Relaxed structures: Fm-3m NiSi2(110) on Fm-3m NaCl(100)

3 cells of NiSi2(110) on 4 of NaCl(100), with [001] along [001]; the film is strained by +3.3% and −2.6% in the plane and −0.2% along its normal. The learned potential PET-MAD placed the film on the substrate, for up to three pairs of terminations. DFT then relaxed up to 6 Å on each side of the interface, with the rest of the substrate held and the rest of the film rigid, and the same atoms of each slab alone.

The interface (28 Cl, 28 Na, 21 Ni and 42 Si atoms), relaxed in r2SCAN+rVV10:
119
Lattice="3.9255 3.9255 0 -7.8509 7.8509 0 0 0 44.8" pbc="T T F"
Cl -1.96 1.96 6.718
Cl -5.885 5.886 6.718
Cl -1.96 5.886 6.718
Cl -5.885 9.811 6.718
Na -3.922 3.924 6.824
Na 0.003 3.925 6.824
Na -7.848 7.85 6.824
Na -3.922 7.85 6.824
Na -1.952 1.968 9.532
Na -5.877 5.893 9.532
Na -1.952 5.893 9.532
Na -5.877 9.819 9.532
Cl -3.923 3.925 9.563
Cl 0.002 3.925 9.563
Cl -7.848 7.85 9.563
Cl -3.923 7.85 9.563
Na 0 0 12.331
Cl -1.963 1.963 12.331
Cl 1.963 1.963 12.331
Na -3.926 3.926 12.331
Na 0 3.926 12.331
Cl -5.888 5.888 12.331
Cl -1.963 5.888 12.331
Na -3.925 7.851 12.331
Cl 0 0 15.106
Na -1.963 1.963 15.106
Na 1.963 1.963 15.106
Cl -3.925 3.925 15.106
Cl 0 3.926 15.106
Na -5.888 5.888 15.106
Na -1.963 5.888 15.106
Cl -3.925 7.851 15.106
Na 0 0 17.882
Cl -1.963 1.963 17.882
Cl 1.963 1.963 17.882
Na -3.926 3.926 17.882
Na 0 3.926 17.882
Cl -5.888 5.888 17.882
Cl -1.963 5.888 17.882
Na -3.925 7.851 17.882
Na -5.887 5.892 20.645
Cl -3.924 7.855 20.627
Na -5.884 9.812 20.647
Cl -0.02 0.025 20.656
Na -1.959 1.966 20.695
Cl -3.903 3.908 20.662
Cl 0.001 3.931 20.708
Na -1.967 5.896 20.651
Cl 1.966 1.969 23.36
Na -3.948 3.957 23.438
Cl -5.888 5.9 23.37
Cl -1.964 5.899 23.369
Na -7.826 7.834 23.428
Na -3.924 7.861 23.411
Na 0.005 3.937 23.511
Cl -1.949 1.968 23.786
Ni -1.893 1.954 26.642
Si 0.51 1.703 26.686
Si 2.285 3.475 26.687
Si -2.142 4.356 26.688
Si -0.371 6.131 26.689
Si -4.752 6.94 26.696
Si -2.953 8.739 26.696
Ni -4.5 4.562 26.8
Ni -7.133 7.194 26.795
Si -0.945 2.899 28.511
Si 1.088 4.932 28.511
Si -3.532 5.543 28.582
Si -1.556 7.519 28.583
Si -6.152 8.162 28.579
Si -4.175 10.139 28.58
Ni 1.371 2.616 28.709
Ni -1.228 5.214 28.709
Ni -3.853 7.841 28.72
Si 0.405 1.64 30.52
Ni -1.891 1.952 30.48
Si 2.347 3.582 30.52
Si -2.204 4.248 30.521
Ni -4.504 4.566 30.507
Si -0.261 6.191 30.52
Si -4.832 6.863 30.526
Ni -7.128 7.191 30.505
Si -2.876 8.819 30.526
Ni 1.38 2.608 32.396
Si -0.924 2.92 32.397
Si 1.066 4.912 32.396
Ni -1.237 5.225 32.396
Si -3.541 5.537 32.397
Si -1.551 7.529 32.396
Ni -3.854 7.842 32.396
Si -6.158 8.154 32.397
Si -4.168 10.146 32.396
Si 0.399 1.625 34.269
Ni -1.892 1.953 34.273
Si 2.36 3.587 34.269
Si -2.218 4.242 34.269
Ni -4.509 4.57 34.273
Si -0.257 6.204 34.269
Si -4.835 6.859 34.269
Ni -7.126 7.187 34.273
Si -2.874 8.821 34.269
Ni 1.379 2.606 36.055
Ni -1.238 5.223 36.055
Ni -3.855 7.84 36.055
Si -0.918 2.924 36.213
Si 1.06 4.903 36.211
Si -3.535 5.541 36.213
Si -1.557 7.52 36.211
Si -6.152 8.158 36.213
Si -4.174 10.137 36.211
Ni -1.895 1.952 37.99
Ni -4.512 4.569 37.99
Ni -7.129 7.186 37.99
Si 0.481 1.707 38.099
Si 2.276 3.499 38.102
Si -2.136 4.324 38.099
Si -0.341 6.116 38.102
Si -4.753 6.941 38.099
Si -2.958 8.733 38.102

The strained slab of Fm-3m NiSi2(110) alone (21 Ni and 42 Si atoms), relaxed in r2SCAN+rVV10:
63
Lattice="3.9255 3.9255 0 -7.8509 7.8509 0 0 0 25.6" pbc="T T F"
Si 0.488 1.717 7.09
Si 2.273 3.502 7.089
Si -2.13 4.334 7.09
Si -0.344 6.118 7.089
Si -4.746 6.95 7.09
Si -2.961 8.736 7.089
Ni -1.891 1.955 7.185
Ni -4.508 4.572 7.186
Ni -7.125 7.189 7.186
Si -0.921 2.925 8.974
Si 1.065 4.911 8.974
Si -3.538 5.542 8.974
Si -1.552 7.527 8.975
Si -6.154 8.159 8.974
Si -4.169 10.145 8.974
Ni 1.381 2.61 9.118
Ni -1.236 5.226 9.118
Ni -3.853 7.843 9.118
Si 0.407 1.635 10.928
Ni -1.89 1.955 10.907
Si 2.355 3.584 10.927
Si -2.21 4.252 10.928
Ni -4.507 4.572 10.907
Si -0.262 6.201 10.927
Si -4.827 6.869 10.928
Ni -7.124 7.189 10.907
Si -2.879 8.818 10.928
Ni 1.381 2.61 12.801
Si -0.923 2.922 12.803
Si 1.067 4.914 12.802
Ni -1.236 5.227 12.801
Si -3.54 5.539 12.803
Si -1.55 7.531 12.802
Ni -3.853 7.844 12.801
Si -6.157 8.156 12.803
Si -4.166 10.148 12.802
Si 0.4 1.627 14.674
Ni -1.891 1.955 14.678
Si 2.361 3.589 14.674
Si -2.217 4.244 14.674
Ni -4.508 4.572 14.678
Si -0.256 6.206 14.674
Si -4.834 6.861 14.674
Ni -7.125 7.189 14.678
Si -2.873 8.823 14.674
Ni 1.38 2.608 16.46
Ni -1.237 5.225 16.46
Ni -3.854 7.842 16.46
Si -0.917 2.927 16.619
Si 1.061 4.905 16.616
Si -3.534 5.543 16.619
Si -1.556 7.522 16.616
Si -6.151 8.16 16.619
Si -4.173 10.139 16.616
Ni -1.894 1.954 18.395
Ni -4.511 4.571 18.395
Ni -7.128 7.188 18.395
Si 0.482 1.709 18.504
Si 2.277 3.502 18.507
Si -2.135 4.326 18.504
Si -0.34 6.118 18.507
Si -4.752 6.943 18.504
Si -2.957 8.735 18.507
